Relaxed structures: P-3m1 Rb2PtC2(10-10) on P42/nmc ZrO2(100)

2 cells of Rb2PtC2(10-10) on 3 of ZrO2(100), with [0001] along [001]; the film is strained by +0.8% and +0.2% in the plane and −0.3% along its normal. The learned potential PET-MAD placed the film on the substrate, for up to three pairs of terminations. DFT then relaxed up to 6 Å on each side of the interface, with the rest of the substrate held and the rest of the film rigid, and the same atoms of each slab alone.

The strained slab of P-3m1 Rb2PtC2(10-10) alone (20 C, 10 Pt and 20 Rb atoms), relaxed in r2SCAN+rVV10:
50
Lattice="0 5.2012 0 -10.7875 0 0 0 0 34.56" pbc="T T F"
Rb -6.36 4.702 6.645
Rb -0.967 4.705 6.645
C -9.057 0.976 8.021
C -3.663 0.974 8.021
Pt -9.057 2.941 8.021
Pt -3.663 2.939 8.021
C -9.057 4.905 8.038
C -3.663 4.903 8.038
Rb -6.359 1.699 9.624
Rb -0.965 1.698 9.625
Rb -9.055 4.618 11.109
Rb -3.661 4.616 11.108
C -6.47 1.237 12.662
C -1.076 1.237 12.662
Pt -6.401 3.207 12.661
Pt -1.008 3.207 12.661
C -6.331 5.181 12.661
C -0.937 5.181 12.661
Rb -9.107 1.77 14.199
Rb -3.713 1.77 14.199
Rb -6.382 4.668 15.744
Rb -0.989 4.668 15.744
C -9.167 1.237 17.284
C -3.773 1.237 17.284
Pt -9.098 3.207 17.283
Pt -3.705 3.207 17.283
C -9.027 5.181 17.282
C -3.634 5.181 17.282
Rb -6.41 1.77 18.821
Rb -1.016 1.77 18.821
Rb -9.079 4.668 20.366
Rb -3.686 4.668 20.366
C -6.47 1.237 21.905
C -1.076 1.237 21.905
Pt -6.401 3.207 21.905
Pt -1.008 3.207 21.905
C -6.331 5.181 21.904
C -0.937 5.181 21.904
Rb -9.145 1.816 23.43
Rb -3.751 1.816 23.43
Rb -6.462 4.698 24.907
Rb -1.068 4.698 24.907
C -9.166 0.258 26.481
C -3.773 0.258 26.481
C -9.17 1.525 26.465
C -3.776 1.525 26.465
Pt -9.171 3.491 26.495
Pt -3.777 3.491 26.495
Rb -6.471 1.647 27.884
Rb -1.077 1.647 27.884
